Relaxed structures: Cmcm CaTi2O4(001) on Pm-3n Mo3Ge(100)

5 cells of CaTi2O4(001) on 3 of Mo3Ge(100), with [1-10] along [010]; the film is strained by +1.6% and −3.5% in the plane and +1.2% along its normal. The learned potential PET-MAD placed the film on the substrate, for up to three pairs of terminations. DFT then relaxed up to 6 Å on each side of the interface, with the rest of the substrate held and the rest of the film rigid, and the same atoms of each slab alone.

The strained slab of Cmcm CaTi2O4(001) alone (15 Ca, 60 O and 30 Ti atoms), relaxed in r2SCAN+rVV10:
105
Lattice="4.9318 0 0 0 14.7953 0 0 0 26.88" pbc="T T F"
O 0.875 2.934 6.646
O 4.82 5.894 6.647
O 3.834 8.853 6.646
O 2.847 11.811 6.647
O 1.861 14.771 6.646
Ti 0.298 1.098 7.208
Ti 4.243 4.057 7.208
Ti 3.256 7.016 7.208
Ti 2.271 9.975 7.208
Ti 1.283 12.934 7.209
O 3.576 2.19 7.802
O 2.589 5.149 7.802
O 1.603 8.109 7.802
O 0.617 11.067 7.802
O 4.561 14.027 7.802
Ti 2.939 0.334 8.296
Ti 1.953 3.293 8.296
Ti 0.966 6.253 8.296
Ti 4.912 9.211 8.296
Ti 3.926 12.171 8.296
O 1.154 1.383 8.843
O 0.168 4.343 8.843
O 4.113 7.302 8.843
O 3.127 10.26 8.843
O 2.14 13.22 8.843
O 3.44 0.501 10.235
Ca 4.567 2.522 10.243
O 2.454 3.46 10.236
Ca 3.58 5.481 10.243
O 1.467 6.419 10.236
Ca 2.594 8.44 10.243
O 0.481 9.378 10.236
Ca 1.608 11.399 10.243
O 4.427 12.337 10.236
Ca 0.621 14.358 10.243
O 1.113 1.375 11.671
O 0.127 4.335 11.671
O 4.072 7.294 11.671
O 3.086 10.253 11.671
O 2.099 13.212 11.671
Ti 2.893 0.32 12.103
Ti 1.907 3.279 12.103
Ti 0.921 6.238 12.103
Ti 4.866 9.197 12.103
Ti 3.88 12.156 12.103
O 3.505 2.156 12.747
O 2.519 5.115 12.747
O 1.532 8.074 12.747
O 0.546 11.033 12.747
O 4.492 13.992 12.747
Ti 0.166 1.034 13.397
Ti 4.112 3.993 13.397
Ti 3.125 6.952 13.397
Ti 2.139 9.911 13.397
Ti 1.152 12.87 13.397
O 0.964 2.939 13.827
O 4.91 5.898 13.827
O 3.923 8.857 13.827
O 2.937 11.816 13.827
O 1.951 14.775 13.827
O 4.564 0.862 15.287
Ca 2.428 1.787 15.287
O 3.578 3.821 15.287
Ca 1.442 4.746 15.287
O 2.591 6.78 15.287
Ca 0.456 7.705 15.287
O 1.605 9.739 15.287
Ca 4.401 10.665 15.287
O 0.619 12.698 15.287
Ca 3.415 13.624 15.287
O 0.957 2.944 16.733
O 4.902 5.903 16.733
O 3.916 8.862 16.733
O 2.93 11.821 16.733
O 1.943 14.78 16.733
Ti 0.173 1.038 17.143
Ti 4.118 3.997 17.143
Ti 3.132 6.956 17.143
Ti 2.146 9.915 17.143
Ti 1.159 12.874 17.143
O 3.509 2.152 17.793
O 2.523 5.111 17.793
O 1.537 8.071 17.793
O 0.55 11.03 17.793
O 4.496 13.989 17.793
Ti 2.91 0.309 18.476
Ti 1.924 3.268 18.476
Ti 0.937 6.227 18.476
Ti 4.883 9.186 18.476
Ti 3.896 12.145 18.476
O 1.116 1.355 18.92
O 0.13 4.314 18.92
O 4.075 7.273 18.92
O 3.089 10.232 18.92
O 2.102 13.191 18.92
O 3.518 0.512 20.221
Ca 4.489 2.479 20.201
O 2.531 3.471 20.221
Ca 3.503 5.438 20.201
O 1.545 6.43 20.221
Ca 2.517 8.397 20.201
O 0.559 9.389 20.221
Ca 1.53 11.356 20.201
O 4.504 12.348 20.221
Ca 0.544 14.315 20.201

The interface (15 Ca, 15 Ge, 45 Mo, 60 O and 30 Ti atoms), relaxed in r2SCAN+rVV10:
165
Lattice="4.9318 0 0 0 14.7953 0 0 0 40.32" pbc="T T F"
Mo 0.004 2.466 6.963
Mo 0.004 7.398 6.963
Mo 0.004 12.329 6.963
Ge 4.928 0.002 7.678
Ge 4.928 4.934 7.678
Ge 4.928 9.866 7.678
Mo 2.464 3.707 8.147
Mo 2.464 8.639 8.147
Mo 2.464 13.571 8.147
Mo 2.466 1.224 8.152
Mo 2.466 6.156 8.152
Mo 2.466 11.088 8.152
Mo 0.002 2.467 9.272
Mo 0.002 7.398 9.272
Mo 0.002 12.33 9.272
Mo 1.209 0.001 10.465
Mo 3.724 0 10.462
Ge 2.469 2.468 10.537
Mo 1.209 4.933 10.465
Mo 3.724 4.932 10.462
Ge 2.469 7.4 10.537
Mo 1.209 9.864 10.465
Mo 3.724 9.864 10.462
Ge 2.469 12.331 10.537
Mo 0.002 2.465 11.748
Mo 0.002 7.396 11.748
Mo 0.002 12.328 11.748
Ge 0 0 12.954
Mo 2.466 1.233 12.954
Mo 2.466 3.699 12.954
Ge 0 4.932 12.954
Mo 2.466 6.165 12.954
Mo 2.466 8.631 12.954
Ge 0 9.864 12.954
Mo 2.466 11.097 12.954
Mo 2.466 13.562 12.954
Mo 0.025 7.39 14.248
Mo 4.922 2.465 14.269
Mo 4.926 12.336 14.276
Mo 1.229 4.912 15.324
Mo 3.711 4.923 15.329
Ge 2.518 7.459 15.316
Ge 2.434 2.416 15.394
Mo 1.291 9.892 15.411
Mo 3.753 9.887 15.409
Ge 2.461 12.333 15.432
Mo 1.185 14.788 15.429
Mo 3.636 14.787 15.386
Mo 4.848 2.519 16.843
Mo 0.126 7.398 16.771
Mo 4.924 12.318 16.868
Mo 2.466 6.102 17.527
Ge 4.672 0.045 17.729
Mo 2.47 3.767 17.659
Ge 0.014 4.985 17.849
Mo 2.743 8.489 17.816
Ge 0.227 9.836 17.845
Mo 2.288 13.602 17.828
Mo 2.616 11.032 17.853
Mo 2.223 1.401 17.956
O 1.021 1.812 19.8
O 3.717 8 19.79
O 4.823 4.903 19.913
O 2.844 10.898 19.894
O 1.911 13.725 19.876
Ti 4.163 2.952 19.999
Ti 1.117 11.892 20.071
Ti 3.019 5.97 20.156
Ti 0.147 0.002 20.268
Ti 1.976 9.008 20.258
O 3.553 1.179 21.03
O 2.536 4.119 20.998
O 1.48 7.124 21.044
O 4.498 12.97 21.023
O 0.449 10.127 21.051
Ti 1.868 2.291 21.469
Ti 0.845 5.231 21.508
Ti 4.66 8.185 21.453
Ti 2.856 14.093 21.537
Ti 3.747 11.157 21.572
O 0.123 3.279 21.883
O 4.003 6.322 21.93
O 1.108 0.363 21.964
O 2.979 9.288 21.995
O 2.034 12.195 21.961
Ca 4.503 1.522 23.338
Ca 3.514 4.471 23.315
O 2.368 2.441 23.423
O 1.363 5.389 23.433
Ca 2.47 7.434 23.357
O 0.337 8.373 23.43
Ca 1.47 10.382 23.385
O 4.31 11.348 23.445
Ca 0.56 13.348 23.361
O 3.362 14.274 23.43
O 1.005 0.362 24.84
O 0.019 3.321 24.84
O 3.964 6.28 24.84
O 2.978 9.239 24.84
O 1.991 12.198 24.84
Ti 1.799 2.265 25.272
Ti 0.813 5.224 25.272
Ti 4.758 8.184 25.272
Ti 3.772 11.143 25.272
Ti 2.786 14.102 25.272
O 3.397 1.143 25.917
O 2.411 4.102 25.917
O 1.425 7.061 25.917
O 0.438 10.02 25.917
O 4.384 12.979 25.917
Ti 0.058 0.02 26.567
Ti 4.004 2.979 26.567
Ti 3.017 5.938 26.567
Ti 2.031 8.897 26.567
Ti 1.045 11.856 26.567
O 0.856 1.926 26.996
O 4.802 4.885 26.996
O 3.816 7.844 26.996
O 2.829 10.803 26.996
O 1.843 13.762 26.996
Ca 2.321 0.774 28.456
O 3.47 2.808 28.456
Ca 1.334 3.733 28.456
O 2.483 5.767 28.456
Ca 0.348 6.692 28.456
O 1.497 8.726 28.456
Ca 4.293 9.651 28.456
O 0.511 11.685 28.456
Ca 3.307 12.61 28.456
O 4.456 14.644 28.456
O 0.849 1.931 29.902
O 4.795 4.89 29.902
O 3.808 7.849 29.902
O 2.822 10.808 29.902
O 1.835 13.767 29.902
Ti 0.065 0.025 30.312
Ti 4.011 2.983 30.312
Ti 3.024 5.943 30.312
Ti 2.038 8.902 30.312
Ti 1.051 11.861 30.312
O 3.402 1.139 30.962
O 2.415 4.098 30.962
O 1.429 7.057 30.962
O 0.443 10.016 30.962
O 4.388 12.975 30.962
Ti 1.816 2.254 31.645
Ti 0.83 5.213 31.645
Ti 4.775 8.172 31.645
Ti 3.789 11.132 31.645
Ti 2.802 14.091 31.645
O 1.008 0.342 32.089
O 0.022 3.301 32.089
O 3.967 6.26 32.089
O 2.981 9.219 32.089
O 1.994 12.178 32.089
Ca 4.382 1.466 33.37
O 2.424 2.458 33.391
Ca 3.395 4.425 33.37
O 1.437 5.417 33.391
Ca 2.409 7.384 33.37
O 0.451 8.376 33.391
Ca 1.423 10.343 33.37
O 4.396 11.335 33.391
Ca 0.436 13.302 33.37
O 3.41 14.294 33.391

The interface (15 Ca, 15 Ge, 45 Mo, 60 O and 30 Ti atoms), relaxed in r2SCAN+rVV10:
165
Lattice="4.9318 0 0 0 14.7953 0 0 0 40.96" pbc="T T F"
Mo 0.004 2.466 6.743
Mo 0.004 7.398 6.743
Mo 0.004 12.329 6.743
Ge 4.928 0.002 7.458
Ge 4.928 4.934 7.458
Ge 4.928 9.866 7.458
Mo 2.466 1.224 7.932
Mo 2.464 3.707 7.927
Mo 2.466 6.156 7.932
Mo 2.464 8.639 7.927
Mo 2.466 11.088 7.932
Mo 2.464 13.571 7.927
Mo 0.002 2.467 9.052
Mo 0.002 7.398 9.052
Mo 0.002 12.33 9.052
Mo 1.209 0.001 10.245
Mo 3.724 0 10.242
Mo 1.209 4.933 10.245
Mo 3.724 4.932 10.242
Mo 1.209 9.864 10.245
Mo 3.724 9.864 10.242
Ge 2.469 2.468 10.317
Ge 2.469 7.4 10.317
Ge 2.469 12.331 10.317
Mo 0.002 2.465 11.528
Mo 0.002 7.396 11.528
Mo 0.002 12.328 11.528
Ge 0 0 12.735
Mo 2.466 1.233 12.735
Mo 2.466 3.699 12.735
Ge 0 4.932 12.735
Mo 2.466 6.165 12.735
Mo 2.466 8.631 12.735
Ge 0 9.864 12.735
Mo 2.466 11.097 12.735
Mo 2.466 13.562 12.735
Mo 4.923 7.393 14.047
Mo 4.919 12.326 14.046
Mo 4.927 2.467 14.055
Ge 2.456 7.4 15.138
Ge 2.448 12.329 15.148
Ge 2.458 2.451 15.15
Mo 1.22 4.928 15.164
Mo 3.71 4.928 15.163
Mo 1.201 9.856 15.162
Mo 3.683 9.856 15.159
Mo 1.206 14.791 15.19
Mo 3.688 14.793 15.186
Mo 4.931 2.473 16.628
Mo 4.922 7.377 16.613
Mo 4.885 12.315 16.569
Mo 2.444 1.236 17.502
Mo 2.472 3.729 17.455
Mo 2.47 6.143 17.454
Mo 2.439 8.621 17.489
Mo 2.386 11.041 17.464
Mo 2.406 13.571 17.477
Ge 4.877 9.828 17.629
Ge 0.006 4.931 17.697
Ge 4.903 14.789 17.681
Ca 4.44 12.173 19.726
Ca 3.108 3.542 20.623
Ca 2.125 6.518 20.599
Ca 4.247 0.58 20.691
Ca 1.272 9.556 20.703
O 2.202 1.554 21.042
O 1.135 4.537 21.026
O 0.203 7.545 21.026
O 4.143 10.432 21.043
O 3.207 13.444 21.039
O 3.613 5.382 22.225
O 4.644 2.408 22.253
O 2.678 8.304 22.257
O 1.698 11.291 22.283
O 0.706 14.254 22.28
Ti 4.442 7.271 22.619
Ti 2.374 13.16 22.555
Ti 1.549 1.348 22.684
Ti 0.477 4.332 22.655
Ti 3.513 10.276 22.701
O 3.051 0.174 23.458
O 2.033 3.208 23.481
O 1.042 6.156 23.462
O 0.09 9.085 23.483
O 3.972 12.106 23.513
Ti 3.712 2.08 23.984
Ti 2.703 5.079 23.995
Ti 1.752 8.006 23.993
Ti 0.737 10.996 23.991
Ti 4.703 13.923 23.997
O 0.511 1.008 24.441
O 4.419 4.006 24.42
O 3.466 6.946 24.436
O 2.475 9.884 24.432
O 1.472 12.891 24.429
O 3.159 1.919 25.861
Ca 1.023 2.845 25.86
O 2.173 4.878 25.861
Ca 0.037 5.804 25.86
O 1.186 7.838 25.861
Ca 3.982 8.763 25.86
O 0.2 10.796 25.861
Ca 2.996 11.722 25.86
O 4.145 13.756 25.861
Ca 2.01 14.681 25.86
O 0.547 1.038 27.322
O 4.492 3.997 27.322
O 3.506 6.956 27.322
O 2.519 9.915 27.322
O 1.533 12.874 27.322
Ti 3.697 2.088 27.751
Ti 2.71 5.047 27.751
Ti 1.724 8.006 27.751
Ti 0.738 10.965 27.751
Ti 4.683 13.924 27.751
O 3.086 0.253 28.401
O 2.1 3.212 28.401
O 1.114 6.171 28.401
O 0.127 9.13 28.401
O 4.073 12.09 28.401
Ti 1.49 1.377 29.047
Ti 0.504 4.336 29.047
Ti 4.449 7.295 29.047
Ti 3.463 10.254 29.047
Ti 2.477 13.213 29.047
O 4.641 2.433 29.476
O 3.654 5.392 29.476
O 2.668 8.351 29.476
O 1.681 11.31 29.476
O 0.695 14.269 29.476
Ca 4.139 0.617 30.901
O 2.027 1.556 30.917
Ca 3.153 3.576 30.901
O 1.041 4.515 30.917
Ca 2.166 6.535 30.901
O 0.054 7.474 30.917
Ca 1.18 9.494 30.901
O 4 10.433 30.917
Ca 0.194 12.454 30.901
O 3.013 13.392 30.917
O 4.684 2.442 32.296
O 3.697 5.401 32.296
O 2.711 8.36 32.296
O 1.725 11.319 32.296
O 0.738 14.278 32.296
Ti 1.529 1.391 32.845
Ti 0.542 4.35 32.845
Ti 4.488 7.309 32.845
Ti 3.501 10.268 32.845
Ti 2.515 13.227 32.845
O 3.16 0.29 33.372
O 2.173 3.249 33.372
O 1.187 6.209 33.372
O 0.201 9.168 33.372
O 4.146 12.127 33.372
Ti 3.84 2.161 33.919
Ti 2.853 5.12 33.919
Ti 1.867 8.079 33.919
Ti 0.881 11.038 33.919
Ti 4.826 13.997 33.919
O 0.467 1.035 34.491
O 4.412 3.994 34.491
O 3.426 6.953 34.491
O 2.44 9.912 34.491
O 1.453 12.871 34.491

The strained slab of Cmcm CaTi2O4(001) alone (15 Ca, 60 O and 30 Ti atoms), relaxed in r2SCAN+rVV10:
105
Lattice="4.9318 0 0 0 14.7953 0 0 0 26.88" pbc="T T F"
Ca 4.016 0.696 6.616
Ca 3.03 3.655 6.616
Ca 2.044 6.614 6.616
Ca 1.057 9.573 6.616
Ca 0.071 12.532 6.616
O 2.045 1.683 6.679
O 1.058 4.642 6.679
O 0.072 7.601 6.679
O 4.017 10.56 6.679
O 3.031 13.519 6.679
O 4.556 2.52 7.96
O 3.57 5.479 7.96
O 2.583 8.438 7.96
O 1.597 11.397 7.96
O 0.611 14.356 7.96
Ti 1.432 1.479 8.404
Ti 0.446 4.438 8.404
Ti 4.391 7.397 8.404
Ti 3.405 10.356 8.404
Ti 2.418 13.315 8.404
O 2.985 0.352 9.132
O 1.999 3.311 9.132
O 1.013 6.271 9.132
O 0.026 9.23 9.132
O 3.972 12.189 9.132
Ti 3.613 2.205 9.727
Ti 2.627 5.164 9.727
Ti 1.64 8.123 9.727
Ti 0.654 11.082 9.727
Ti 4.599 14.042 9.727
O 0.438 1.146 10.138
O 4.383 4.105 10.138
O 3.397 7.064 10.138
O 2.41 10.024 10.138
O 1.424 12.982 10.138
O 3.069 2.026 11.592
Ca 0.933 2.952 11.591
O 2.082 4.985 11.592
Ca 4.878 5.911 11.591
O 1.096 7.944 11.592
Ca 3.892 8.87 11.591
O 0.11 10.903 11.592
Ca 2.906 11.829 11.591
O 4.055 13.863 11.592
Ca 1.919 14.788 11.591
O 0.457 1.145 13.053
O 4.402 4.104 13.053
O 3.416 7.063 13.053
O 2.429 10.022 13.053
O 1.443 12.981 13.053
Ti 3.606 2.195 13.482
Ti 2.62 5.154 13.482
Ti 1.634 8.113 13.482
Ti 0.647 11.072 13.482
Ti 4.593 14.031 13.482
O 2.996 0.36 14.132
O 2.01 3.319 14.132
O 1.023 6.279 14.132
O 0.037 9.238 14.132
O 3.982 12.197 14.132
Ti 1.4 1.484 14.778
Ti 0.413 4.443 14.778
Ti 4.359 7.402 14.778
Ti 3.372 10.361 14.778
Ti 2.386 13.32 14.778
O 4.55 2.54 15.207
O 3.564 5.499 15.207
O 2.578 8.458 15.207
O 1.591 11.417 15.207
O 0.605 14.376 15.207
Ca 4.049 0.724 16.631
O 1.937 1.663 16.648
Ca 3.062 3.683 16.631
O 0.95 4.622 16.648
Ca 2.076 6.642 16.631
O 4.896 7.581 16.648
Ca 1.09 9.601 16.631
O 3.909 10.54 16.648
Ca 0.103 12.56 16.631
O 2.923 13.499 16.648
O 4.593 2.549 18.027
O 3.607 5.508 18.027
O 2.621 8.467 18.027
O 1.634 11.426 18.027
O 0.648 14.385 18.027
Ti 1.438 1.498 18.576
Ti 0.452 4.457 18.576
Ti 4.397 7.416 18.576
Ti 3.411 10.375 18.576
Ti 2.425 13.334 18.576
O 3.069 0.397 19.103
O 2.083 3.357 19.103
O 1.097 6.316 19.103
O 0.11 9.275 19.103
O 4.056 12.234 19.103
Ti 3.749 2.268 19.65
Ti 2.763 5.227 19.65
Ti 1.777 8.186 19.65
Ti 0.79 11.145 19.65
Ti 4.736 14.104 19.65
O 0.377 1.142 20.222
O 4.322 4.101 20.222
O 3.336 7.06 20.222
O 2.349 10.019 20.222
O 1.363 12.978 20.222
